Relaxed structures from a DFT study of F on Se's site in free-standing monolayer InSe

They can include metastable forms and reference structures, such as a clean host or a free molecule. Learned potentials proposed many of the starting structures, and made any amorphous part.

A slab (FIn72Se71, charge +1), relaxed in HSE06:
144
Lattice="24.2335 0 0 -12.1167 20.9868 0 0 0 21" pbc="T T F"
Se 0.005 2.329 7.712
Se 4.081 2.318 7.875
Se 20.163 2.318 7.873
Se 6.074 5.832 7.948
Se 18.171 5.832 7.947
Se -2.023 5.864 7.872
Se 2.035 5.864 7.874
Se 0.006 9.349 7.918
Se 12.123 16.308 7.948
Se -10.064 19.792 7.875
Se -6.031 19.805 7.92
Se 6.043 19.805 7.919
Se 10.075 19.791 7.874
Se 8.09 2.331 7.957
Se 12.122 2.332 7.97
Se 16.155 2.331 7.956
Se 10.106 5.828 7.974
Se 14.139 5.828 7.974
Se -4.039 9.329 7.956
Se 4.051 9.328 7.956
Se 8.087 9.326 7.974
Se 12.123 9.324 7.982
Se 16.158 9.326 7.974
Se -6.056 12.82 7.97
Se -2.016 12.828 7.953
Se 2.027 12.828 7.953
Se 6.067 12.82 7.97
Se 10.103 12.818 7.974
Se 14.142 12.818 7.974
Se -8.072 16.313 7.957
Se -4.03 16.315 7.953
Se 0.005 16.32 7.957
Se 4.04 16.315 7.953
Se 8.083 16.313 7.956
Se -2.008 19.817 7.953
Se 2.019 19.816 7.953
In 0.005 0.02 8.973
In -1.996 3.484 8.974
In 2.005 3.484 8.973
In 0.005 7.014 9.136
In -8.053 20.972 9.138
In 8.064 20.973 9.136
In 6.071 3.501 9.188
In 10.106 3.497 9.225
In 14.139 3.497 9.225
In 18.174 3.5 9.187
In -4.041 6.995 9.187
In 4.053 6.995 9.188
In 8.09 6.996 9.223
In 12.123 6.994 9.235
In 16.155 6.996 9.223
In -6.056 10.491 9.225
In -2.013 10.498 9.197
In 2.025 10.498 9.198
In 6.068 10.491 9.224
In 10.105 10.489 9.235
In 14.141 10.489 9.235
In -8.073 13.984 9.225
In -4.032 13.988 9.215
In 0.006 13.99 9.21
In 4.044 13.988 9.215
In 8.084 13.984 9.224
In 12.123 13.98 9.223
In -6.046 17.482 9.199
In -2.012 17.485 9.211
In 2.024 17.485 9.21
In 6.057 17.482 9.198
In 10.105 17.477 9.188
In 14.14 17.477 9.188
In -4.026 20.979 9.199
In 0.006 20.983 9.216
In 4.038 20.979 9.198
In -2.016 3.496 11.778
In 2.032 3.5 11.778
In -12.112 20.975 11.778
In 0.006 6.998 11.932
In -8.068 20.981 11.934
In 8.079 20.981 11.932
In 6.033 3.498 11.992
In 10.093 3.495 12.026
In 14.152 3.495 12.025
In 18.214 3.496 11.991
In -4.018 6.963 11.991
In 4.032 6.964 11.991
In 8.081 6.99 12.024
In 12.123 6.991 12.035
In 16.166 6.99 12.024
In -6.048 10.481 12.025
In -2.009 10.486 11.997
In 2.021 10.486 11.997
In 6.06 10.481 12.025
In 10.102 10.491 12.035
In 14.144 10.49 12.035
In -8.077 13.996 12.026
In -4.033 13.988 12.015
In 0.006 13.986 12.01
In 4.045 13.988 12.015
In 8.089 13.996 12.025
In 12.123 13.991 12.024
In -10.11 17.511 11.992
In -6.054 17.492 11.998
In -2.016 17.487 12.011
In 2.027 17.487 12.01
In 6.065 17.492 11.997
In 10.121 17.51 11.991
In -4.039 20.982 11.998
In 0.006 20.984 12.015
In 4.05 20.981 11.997
F -0.002 2.333 12.258
Se 3.917 2.331 13.179
Se 20.329 2.329 13.179
Se -1.95 5.715 13.178
Se 1.964 5.717 13.178
Se 0.006 9.287 13.239
Se -6.086 19.837 13.24
Se 6.097 19.836 13.239
Se -10.157 19.927 13.179
Se 10.167 19.925 13.178
Se 8.038 2.328 13.253
Se 12.123 2.328 13.272
Se 16.207 2.327 13.252
Se 6.039 5.812 13.261
Se 10.094 5.823 13.283
Se 14.152 5.823 13.283
Se 18.207 5.811 13.26
Se -4.009 9.285 13.252
Se 4.021 9.286 13.252
Se 8.076 9.318 13.283
Se 12.123 9.324 13.288
Se 16.17 9.318 13.283
Se -6.052 12.822 13.272
Se -2.013 12.81 13.262
Se 2.024 12.81 13.262
Se 6.064 12.822 13.271
Se 10.104 12.832 13.283
Se 14.141 12.831 13.283
Se -4.044 16.327 13.263
Se 0.006 16.32 13.263
Se 4.055 16.327 13.262
Se 12.122 16.349 13.261
Se -8.094 16.359 13.253
Se 8.105 16.359 13.252
Se -2.025 19.823 13.263
Se 2.036 19.823 13.262

A slab (FIn72Se71, net moment 1 μB), relaxed in HSE06:
144
Lattice="24.2335 0 0 -12.1167 20.9868 0 0 0 21" pbc="T T F"
Se 20.143 2.311 7.789
Se -0.042 2.36 7.803
Se -2.022 5.892 7.788
Se 4.052 2.324 7.862
Se 8.079 2.333 7.884
Se 12.11 2.334 7.882
Se 16.138 2.335 7.871
Se 2.016 5.839 7.872
Se 6.052 5.835 7.899
Se 10.089 5.836 7.893
Se 14.125 5.837 7.879
Se 18.166 5.84 7.86
Se -4.046 9.348 7.872
Se 0.006 9.34 7.88
Se 4.041 9.319 7.912
Se 8.074 9.333 7.905
Se 12.108 9.337 7.894
Se 16.147 9.341 7.878
Se -6.059 12.837 7.882
Se -2.013 12.831 7.884
Se 2.029 12.827 7.894
Se 6.065 12.826 7.913
Se 10.095 12.833 7.905
Se 14.131 12.836 7.893
Se -8.074 16.329 7.884
Se -4.03 16.323 7.883
Se 0.009 16.322 7.889
Se 4.046 16.321 7.893
Se 8.09 16.332 7.911
Se 12.113 16.333 7.898
Se -10.08 19.821 7.862
Se -6.045 19.818 7.878
Se -2.011 19.82 7.884
Se 2.021 19.82 7.884
Se 6.055 19.817 7.88
Se 10.092 19.826 7.871
In 0.002 0.045 9.047
In 1.985 3.48 9.046
In 8.088 0 9.135
In 12.123 0.003 9.138
In 16.156 0.007 9.132
In 20.186 0.025 9.114
In 6.059 3.497 9.135
In 10.097 3.501 9.14
In 14.13 3.505 9.133
In 18.176 3.499 9.102
In 22.133 3.55 9.057
In -4.034 7.001 9.102
In -0.022 6.998 9.114
In 12.113 7.002 9.142
In 16.152 7.003 9.123
In -6.063 10.502 9.133
In -2.021 10.497 9.133
In 2.018 10.497 9.149
In 14.133 10.501 9.142
In -8.076 13.997 9.14
In -4.034 13.991 9.138
In 0.006 13.991 9.143
In -10.092 17.496 9.135
In -6.049 17.487 9.135
In -2.011 17.489 9.139
In 2.027 17.491 9.143
In 6.059 17.496 9.148
In -8.066 20.984 9.124
In 4.027 6.984 9.159
In 8.074 6.999 9.153
In 6.056 10.493 9.165
In 10.094 10.5 9.156
In 4.041 13.995 9.155
In 8.081 14 9.165
In 12.116 14 9.152
In 10.105 17.512 9.158
In 2.077 3.43 11.845
In -12.024 20.975 11.846
In 12.132 0.003 11.937
In 16.17 0.013 11.932
In 20.211 0.053 11.916
In -1.917 3.443 11.904
In 6.076 3.493 11.935
In 10.105 3.5 11.939
In 14.14 3.503 11.932
In 18.193 3.505 11.903
In -4.032 6.983 11.904
In -0.033 6.962 11.915
In 12.114 7.001 11.941
In 16.152 7.002 11.922
In -6.057 10.494 11.932
In -2.019 10.481 11.932
In 2.013 10.483 11.946
In 14.134 10.5 11.941
In -8.071 13.99 11.939
In -4.03 13.984 11.937
In 0.008 13.986 11.943
In -10.079 17.483 11.935
In -6.041 17.481 11.934
In -2.006 17.486 11.938
In 2.032 17.492 11.942
In 6.068 17.507 11.945
In -8.046 20.973 11.926
In -4.019 20.983 11.934
In 4.004 6.949 11.963
In 8.071 6.997 11.952
In 6.049 10.484 11.965
In 10.093 10.501 11.956
In 4.042 13.995 11.954
In 8.086 14.011 11.965
In 12.116 14.003 11.952
In 10.124 17.549 11.962
F 0.673 1.946 12.587
Se 4.051 2.318 13.179
Se 8.087 2.327 13.192
Se 12.123 2.335 13.191
Se 16.165 2.346 13.174
Se 20.207 2.365 13.168
Se 1.957 5.719 13.169
Se -2.036 5.808 13.169
Se 6.05 5.816 13.201
Se 10.095 5.83 13.196
Se 14.137 5.836 13.185
Se 18.175 5.834 13.158
Se -4.042 9.319 13.173
Se -0.002 9.295 13.178
Se 4.021 9.293 13.201
Se 8.076 9.326 13.212
Se 12.116 9.332 13.199
Se 16.155 9.33 13.185
Se -6.053 12.825 13.191
Se -2.012 12.814 13.19
Se 2.023 12.817 13.201
Se 6.062 12.828 13.207
Se 10.102 12.835 13.212
Se 14.139 12.834 13.196
Se -8.064 16.324 13.191
Se -4.025 16.317 13.191
Se 0.012 16.321 13.193
Se 4.052 16.332 13.201
Se 12.129 16.343 13.2
Se 8.102 16.363 13.201
Se -10.074 19.822 13.181
Se -6.037 19.813 13.188
Se -2.004 19.819 13.19
Se 2.037 19.827 13.189
Se 6.089 19.846 13.178
Se 10.166 19.937 13.169

A slab (FIn72Se71, net moment 1 μB), relaxed in HSE06:
144
Lattice="24.2335 0 0 -12.1167 20.9868 0 0 0 21" pbc="T T F"
Se 0 2.332 7.767
Se 4.069 2.314 7.847
Se 20.165 2.313 7.846
Se -2.018 5.865 7.847
Se 2.019 5.864 7.849
Se -10.069 19.804 7.85
Se 8.08 2.335 7.918
Se 12.117 2.334 7.924
Se 16.153 2.334 7.917
Se 6.061 5.831 7.911
Se 10.098 5.83 7.925
Se 14.135 5.83 7.925
Se 18.173 5.831 7.908
Se -4.042 9.329 7.918
Se 0 9.349 7.89
Se 4.042 9.328 7.919
Se 8.079 9.328 7.926
Se 12.117 9.327 7.928
Se 16.155 9.328 7.925
Se -6.061 12.824 7.924
Se -2.021 12.831 7.911
Se 2.022 12.83 7.911
Se 6.061 12.824 7.925
Se 10.097 12.824 7.926
Se 14.136 12.824 7.925
Se -8.079 16.32 7.918
Se -4.036 16.319 7.911
Se 0 16.323 7.912
Se 4.036 16.319 7.911
Se 8.079 16.32 7.919
Se 12.117 16.32 7.912
Se -6.04 19.81 7.889
Se -2.014 19.82 7.911
Se 2.014 19.82 7.911
Se 6.04 19.81 7.89
Se 10.069 19.803 7.85
In 0 0.009 9.026
In -2.014 3.495 9.025
In 2.014 3.495 9.026
In 0 7.01 9.117
In -8.066 20.981 9.116
In 8.066 20.98 9.117
In 12.117 -0.001 9.17
In 6.048 3.495 9.154
In 10.097 3.498 9.179
In 14.137 3.498 9.178
In 18.186 3.495 9.153
In -4.031 6.988 9.154
In 4.032 6.988 9.156
In 8.077 6.995 9.174
In 12.117 6.995 9.18
In 16.157 6.995 9.173
In -6.058 10.493 9.178
In -2.018 10.499 9.16
In 2.018 10.499 9.161
In 6.058 10.493 9.18
In 10.097 10.493 9.181
In 14.136 10.493 9.181
In -8.078 13.991 9.178
In -4.038 13.992 9.17
In 0 13.992 9.166
In 4.038 13.992 9.171
In 8.078 13.991 9.179
In 12.117 13.992 9.175
In -10.1 17.498 9.156
In -6.053 17.488 9.16
In -2.019 17.489 9.165
In 2.019 17.489 9.166
In 6.053 17.487 9.16
In 10.1 17.498 9.157
In -4.035 20.983 9.16
In 4.035 20.983 9.159
In -0.001 0.063 11.84
In -1.945 3.457 11.842
In 1.948 3.46 11.843
In 4.03 0.005 11.915
In 20.203 0.005 11.916
In 0.001 6.987 11.917
In 8.071 0 11.959
In 12.117 0.001 11.97
In 16.162 0 11.959
In 6.02 3.491 11.957
In 10.088 3.495 11.979
In 14.145 3.495 11.978
In 18.214 3.492 11.955
In -4.014 6.966 11.956
In 4.014 6.967 11.959
In 8.07 6.991 11.974
In 12.117 6.993 11.981
In 16.164 6.991 11.973
In -6.051 10.487 11.978
In -2.016 10.489 11.959
In 2.016 10.489 11.96
In 6.052 10.487 11.98
In 10.096 10.494 11.981
In 14.138 10.494 11.981
In -8.08 14 11.979
In -4.039 13.991 11.97
In 0 13.99 11.966
In 4.039 13.991 11.971
In 8.08 14 11.98
In 12.117 13.999 11.975
In -10.11 17.523 11.959
In -6.061 17.495 11.959
In -2.021 17.491 11.965
In 2.021 17.491 11.965
In 6.061 17.495 11.959
In 10.11 17.523 11.959
F 0.007 2.3 12.461
Se 3.945 2.333 13.167
Se 8.048 2.331 13.212
Se 12.117 2.331 13.226
Se 16.186 2.331 13.211
Se 20.289 2.333 13.166
Se -1.974 5.75 13.168
Se 1.974 5.751 13.17
Se 6.038 5.818 13.214
Se 10.091 5.828 13.23
Se 14.143 5.828 13.229
Se 18.196 5.818 13.213
Se -4.023 9.303 13.212
Se 0 9.301 13.201
Se 4.023 9.303 13.214
Se 8.073 9.322 13.231
Se 12.117 9.327 13.233
Se 16.161 9.322 13.229
Se -6.057 12.826 13.227
Se -2.018 12.819 13.218
Se 2.018 12.819 13.219
Se 6.057 12.826 13.228
Se 10.099 12.831 13.231
Se 14.135 12.831 13.23
Se -8.091 16.349 13.213
Se -4.045 16.328 13.218
Se 0 16.324 13.217
Se 4.044 16.328 13.219
Se 8.091 16.349 13.214
Se 12.117 16.345 13.215
Se -6.083 19.835 13.2
Se -2.027 19.824 13.218
Se 2.027 19.824 13.218
Se 6.083 19.835 13.201
Se -10.143 19.899 13.17
Se 10.143 19.899 13.171

A slab (FIn72Se71, charge -1), relaxed in HSE06:
144
Lattice="24.2335 0 0 -12.1167 20.9868 0 0 0 21" pbc="T T F"
Se -0.042 2.332 7.847
Se 20.191 2.326 7.783
Se -1.999 5.891 7.781
Se -4.033 9.358 7.843
Se -6.046 12.831 7.845
Se -8.059 16.309 7.845
Se 3.998 2.323 7.894
Se 8.045 2.342 7.914
Se 12.107 2.345 7.906
Se 16.164 2.346 7.891
Se 1.989 5.814 7.899
Se 6.023 5.816 7.909
Se 10.075 5.819 7.903
Se 14.129 5.823 7.883
Se 18.185 5.829 7.857
Se 4.028 9.317 7.899
Se 8.059 9.306 7.893
Se 12.104 9.307 7.878
Se 16.156 9.318 7.857
Se 0.009 9.354 7.874
Se 2.029 12.85 7.878
Se 6.055 12.819 7.886
Se 10.086 12.8 7.872
Se 14.136 12.805 7.857
Se -2.009 12.857 7.865
Se -4.032 16.344 7.875
Se 0.011 16.35 7.88
Se 4.052 16.341 7.883
Se 8.084 16.314 7.879
Se 12.112 16.295 7.858
Se -10.085 19.797 7.867
Se -6.066 19.83 7.887
Se -2.019 19.842 7.887
Se 2.027 19.841 7.883
Se 6.074 19.829 7.874
Se 10.111 19.801 7.862
In 0.007 0.036 9.078
In 8.065 0.005 9.148
In 12.121 0.009 9.145
In 16.177 0.012 9.132
In 20.224 0.041 9.094
In 14.145 3.496 9.149
In 18.236 3.486 9.109
In -3.999 7.002 9.073
In -0.022 7.003 9.136
In 12.107 6.977 9.14
In 16.171 6.982 9.114
In -6.053 10.496 9.1
In -2.015 10.514 9.111
In 2.016 10.511 9.135
In 6.042 10.483 9.145
In 10.083 10.47 9.133
In 14.136 10.473 9.114
In -8.072 13.98 9.098
In -4.037 14.005 9.114
In 0.008 14.014 9.127
In 4.046 14.008 9.135
In 8.078 13.983 9.131
In 12.115 13.967 9.112
In -6.064 17.499 9.125
In -2.015 17.509 9.133
In 2.033 17.511 9.135
In 6.077 17.507 9.132
In 10.109 17.485 9.124
In 14.144 17.462 9.095
In 4.022 0.007 9.156
In 1.96 3.468 9.225
In 5.993 3.48 9.172
In 10.072 3.49 9.163
In 22.155 3.564 9.162
In 3.987 6.973 9.16
In 8.041 6.973 9.153
In 8.057 0.012 11.946
In 12.131 0.014 11.944
In 16.209 0.027 11.929
In 20.299 0.074 11.897
In 14.18 3.494 11.948
In 18.357 3.495 11.912
In -4.009 7.021 11.872
In 12.108 6.971 11.939
In 16.178 6.975 11.912
In -6.052 10.496 11.896
In -2.023 10.531 11.91
In 2.024 10.532 11.932
In 6.039 10.485 11.943
In 10.082 10.464 11.931
In 14.138 10.464 11.912
In 12.115 13.95 11.909
In -4.039 14.013 11.913
In 0.011 14.024 11.926
In 4.055 14.025 11.934
In 8.082 13.985 11.929
In 16.174 13.952 11.895
In 14.183 17.376 11.888
In -6.066 17.506 11.925
In -2.012 17.517 11.932
In 2.043 17.523 11.934
In 6.098 17.531 11.93
In 10.12 17.472 11.925
In 12.235 20.743 11.872
In 3.982 0.033 11.962
In 1.416 3.44 12.021
In 5.88 3.473 11.973
In 10.053 3.486 11.962
In -1.552 3.607 11.972
In 3.962 6.961 11.961
In 8.031 6.965 11.952
In -0.014 7.06 11.951
F 0.635 1.487 12.902
Se 3.788 2.373 13.134
Se 20.458 2.402 13.107
Se 18.217 5.838 13.143
Se -4.042 9.359 13.149
Se 7.996 2.343 13.186
Se 12.124 2.346 13.189
Se 16.256 2.364 13.155
Se 1.947 5.844 13.219
Se 6.007 5.82 13.207
Se 10.079 5.826 13.2
Se 14.15 5.833 13.185
Se -2.042 5.95 13.204
Se 4.019 9.333 13.188
Se 8.062 9.312 13.191
Se 12.116 9.313 13.178
Se 16.169 9.316 13.156
Se -0.004 9.409 13.184
Se -6.045 12.818 13.164
Se 6.061 12.831 13.185
Se 10.096 12.801 13.177
Se 14.147 12.798 13.156
Se -2.017 12.866 13.169
Se 2.032 12.871 13.185
Se -8.041 16.256 13.173
Se -4.036 16.343 13.171
Se 8.096 16.32 13.181
Se 12.133 16.272 13.161
Se 0.016 16.358 13.181
Se 4.071 16.363 13.181
Se -10.031 19.638 13.198
Se -6.08 19.832 13.184
Se -2.016 19.843 13.191
Se 10.146 19.808 13.178
Se 2.057 19.854 13.185
Se 6.143 19.875 13.156

A slab (FIn72Se71, charge -1), relaxed in HSE06:
144
Lattice="24.2335 0 0 -12.1167 20.9868 0 0 0 21" pbc="T T F"
Se 8.098 2.328 7.846
Se 12.117 2.324 7.845
Se 16.132 2.316 7.843
Se 20.152 2.29 7.782
Se -0.021 2.374 7.85
Se -2.016 5.841 7.787
Se 4.065 2.339 7.868
Se 2.043 5.832 7.864
Se 10.115 5.846 7.856
Se 14.145 5.84 7.856
Se 18.181 5.827 7.857
Se 6.079 5.853 7.859
Se -4.047 9.318 7.891
Se 0.001 9.315 7.875
Se 4.049 9.331 7.88
Se 16.158 9.343 7.882
Se 8.094 9.355 7.872
Se 12.128 9.354 7.877
Se -6.075 12.833 7.906
Se -2.033 12.814 7.884
Se 2.01 12.811 7.884
Se 6.062 12.837 7.887
Se 10.106 12.858 7.893
Se 14.134 12.856 7.903
Se -4.058 16.319 7.888
Se -0.019 16.305 7.881
Se 4.022 16.308 7.878
Se 8.081 16.343 7.899
Se -8.104 16.353 7.915
Se 12.111 16.367 7.91
Se -6.072 19.83 7.891
Se -2.035 19.81 7.875
Se 1.997 19.801 7.864
Se 6.039 19.805 7.875
Se -10.111 19.867 7.898
Se 10.095 19.86 7.9
In 8.066 0.006 9.126
In 20.176 0.02 9.136
In 1.993 3.478 9.081
In 6.085 3.51 9.096
In 10.109 3.504 9.098
In 14.136 3.498 9.099
In 18.189 3.466 9.073
In -3.999 6.955 9.11
In -0.02 6.955 9.096
In 4.047 6.991 9.126
In 8.097 7.015 9.112
In 12.134 7.012 9.113
In 16.174 6.995 9.114
In -6.052 10.492 9.149
In -2.02 10.474 9.132
In 2.013 10.474 9.133
In 6.065 10.502 9.131
In 10.11 10.523 9.132
In 14.147 10.517 9.14
In -4.045 13.989 9.146
In -0.013 13.974 9.136
In 4.028 13.982 9.136
In 8.079 14.016 9.145
In -6.07 17.503 9.15
In -2.035 17.481 9.133
In 2.004 17.476 9.128
In 6.041 17.488 9.135
In -0.012 20.984 9.114
In 4.023 20.978 9.11
In 4.023 0.019 9.161
In -0.005 0.072 9.227
In 22.127 3.52 9.164
In -8.084 14.024 9.163
In 12.118 14.04 9.154
In -10.115 17.56 9.175
In 10.09 17.551 9.161
In 8.059 0.004 11.927
In 2.287 3.526 11.875
In 6.18 3.52 11.889
In 10.14 3.507 11.895
In 14.136 3.497 11.895
In 18.165 3.465 11.873
In -3.945 6.844 11.914
In -0.011 6.874 11.899
In 4.066 6.991 11.927
In 8.114 7.024 11.909
In 12.144 7.014 11.911
In 16.185 6.992 11.911
In -2.017 10.438 11.93
In 2.003 10.444 11.931
In -6.032 10.462 11.948
In 6.066 10.499 11.93
In 10.115 10.527 11.931
In 14.154 10.519 11.939
In -4.044 13.977 11.945
In -0.018 13.959 11.935
In 4.018 13.966 11.935
In 8.076 14.018 11.943
In -6.08 17.506 11.948
In -2.04 17.475 11.932
In 1.995 17.469 11.927
In 6.026 17.471 11.932
In -0.019 20.982 11.913
In 4.003 20.976 11.91
In 3.981 0.04 11.967
In -0.253 0.562 12.024
In 22.35 3.041 11.973
In -8.09 14.041 11.962
In 12.12 14.052 11.952
In 10.088 17.578 11.962
In -10.164 17.662 11.976
In 8.013 20.972 11.951
F 1.048 2.213 12.906
Se 16.124 2.324 13.149
Se -1.947 5.567 13.107
Se 18.188 5.794 13.144
Se -10.26 20.025 13.137
Se 8.155 2.34 13.174
Se 12.13 2.33 13.163
Se 20.075 2.296 13.204
Se 4.23 2.374 13.2
Se 2.056 5.802 13.181
Se 6.112 5.848 13.162
Se 10.126 5.84 13.155
Se 14.152 5.83 13.156
Se -4.016 9.229 13.156
Se -0.005 9.233 13.157
Se 4.051 9.32 13.182
Se 8.099 9.347 13.177
Se 12.129 9.342 13.177
Se 16.16 9.319 13.185
Se -6.067 12.816 13.189
Se -2.029 12.781 13.186
Se 2.001 12.783 13.183
Se 6.054 12.826 13.186
Se 14.13 12.848 13.2
Se 10.102 12.853 13.192
Se -4.056 16.314 13.192
Se -0.022 16.297 13.181
Se 4.005 16.295 13.186
Se 8.062 16.343 13.189
Se -8.128 16.392 13.188
Se 12.099 16.378 13.208
Se -6.079 19.84 13.186
Se -2.035 19.814 13.172
Se 1.984 19.804 13.17
Se 5.984 19.789 13.185
Se 10.048 19.882 13.218

A slab (FIn72Se71, charge +1), relaxed in rev-vdW-DF2:
144
Lattice="24.2958 0 0 -12.1479 21.0408 0 0 0 21" pbc="T T F"
Se 0 2.337 7.669
Se 4.094 2.325 7.829
Se 20.203 2.325 7.828
Se -2.036 5.888 7.829
Se 2.036 5.889 7.829
Se -10.09 19.84 7.829
Se 10.091 19.84 7.829
Se 8.108 2.34 7.915
Se 12.148 2.341 7.931
Se 16.188 2.34 7.914
Se 10.128 5.847 7.936
Se 14.168 5.847 7.935
Se 6.087 5.852 7.906
Se 18.209 5.852 7.905
Se -4.056 9.358 7.915
Se 0 9.38 7.874
Se 4.056 9.358 7.915
Se 8.103 9.354 7.936
Se 12.148 9.351 7.944
Se 16.193 9.354 7.936
Se -6.077 12.856 7.932
Se -2.027 12.865 7.913
Se 2.027 12.865 7.912
Se 6.077 12.856 7.931
Se 10.123 12.853 7.936
Se 14.173 12.853 7.936
Se -8.096 16.356 7.916
Se -4.044 16.359 7.913
Se 0 16.365 7.917
Se 4.044 16.359 7.912
Se 8.097 16.355 7.915
Se 12.148 16.35 7.906
Se -6.049 19.857 7.875
Se -2.018 19.87 7.913
Se 2.017 19.87 7.912
Se 6.049 19.857 7.874
In 0 0.016 8.958
In -2.01 3.498 8.958
In 2.01 3.498 8.956
In 0 7.04 9.128
In -8.076 21.027 9.13
In 8.076 21.027 9.129
In 12.148 -0.001 9.212
In 6.084 3.514 9.183
In 10.127 3.509 9.223
In 14.169 3.509 9.222
In 18.212 3.514 9.181
In 4.061 7.018 9.183
In 8.106 7.018 9.22
In 12.148 7.015 9.233
In 16.19 7.018 9.22
In 20.236 7.018 9.183
In -2.024 10.529 9.193
In 2.024 10.529 9.193
In 6.078 10.522 9.222
In 10.125 10.519 9.234
In 14.171 10.519 9.234
In 18.218 10.522 9.223
In -4.048 14.028 9.213
In 0 14.029 9.207
In 4.048 14.027 9.212
In 8.099 14.023 9.222
In 12.148 14.018 9.221
In 16.197 14.023 9.223
In -6.066 17.53 9.194
In -2.023 17.533 9.207
In 2.023 17.533 9.207
In 6.066 17.53 9.192
In 10.124 17.521 9.183
In 14.171 17.522 9.184
In -4.042 21.036 9.193
In 4.042 21.036 9.192
In 2.03 3.51 11.773
In 22.267 3.508 11.775
In 12.148 21.036 11.775
In 0 7.024 11.931
In -8.089 21.036 11.932
In 8.089 21.035 11.932
In 12.148 0 12.019
In 6.042 3.51 11.994
In 10.113 3.507 12.031
In 14.183 3.507 12.03
In 18.254 3.51 11.992
In 4.036 6.984 11.994
In 8.096 7.012 12.028
In 12.148 7.012 12.041
In 16.2 7.012 12.028
In 20.26 6.984 11.994
In -6.069 10.511 12.031
In -2.02 10.517 12
In 2.02 10.517 12
In 6.069 10.511 12.03
In 10.122 10.521 12.042
In 14.174 10.521 12.042
In -8.104 14.036 12.032
In -4.049 14.027 12.02
In 0 14.025 12.014
In 4.049 14.027 12.019
In 8.104 14.036 12.031
In 12.148 14.031 12.029
In -6.074 17.539 12.001
In -2.026 17.535 12.015
In 2.026 17.535 12.014
In 6.074 17.539 11.999
In 10.142 17.56 11.994
In 14.153 17.561 11.995
In -4.054 21.038 12
In 4.054 21.038 11.999
F -0.001 2.337 12.267
Se 3.922 2.337 13.211
Se 20.373 2.337 13.212
Se -1.96 5.735 13.211
Se 1.96 5.735 13.212
Se -10.186 19.983 13.213
Se 10.186 19.982 13.212
Se 8.053 2.336 13.292
Se 12.148 2.337 13.312
Se 16.244 2.335 13.291
Se 6.049 5.83 13.3
Se 10.114 5.841 13.324
Se 14.182 5.841 13.324
Se 18.247 5.83 13.299
Se -4.024 9.312 13.291
Se 0 9.316 13.278
Se 4.025 9.313 13.291
Se 8.091 9.345 13.324
Se 16.206 9.345 13.325
Se 12.148 9.351 13.331
Se -2.023 12.846 13.302
Se 2.024 12.846 13.302
Se -6.073 12.859 13.313
Se 6.073 12.859 13.312
Se 10.125 12.868 13.324
Se 14.171 12.868 13.325
Se -8.12 16.406 13.292
Se -4.059 16.372 13.303
Se 0 16.365 13.304
Se 4.059 16.371 13.302
Se 8.12 16.406 13.291
Se 12.148 16.394 13.3
Se -6.104 19.889 13.279
Se -2.035 19.877 13.302
Se 2.036 19.877 13.302
Se 6.104 19.889 13.278
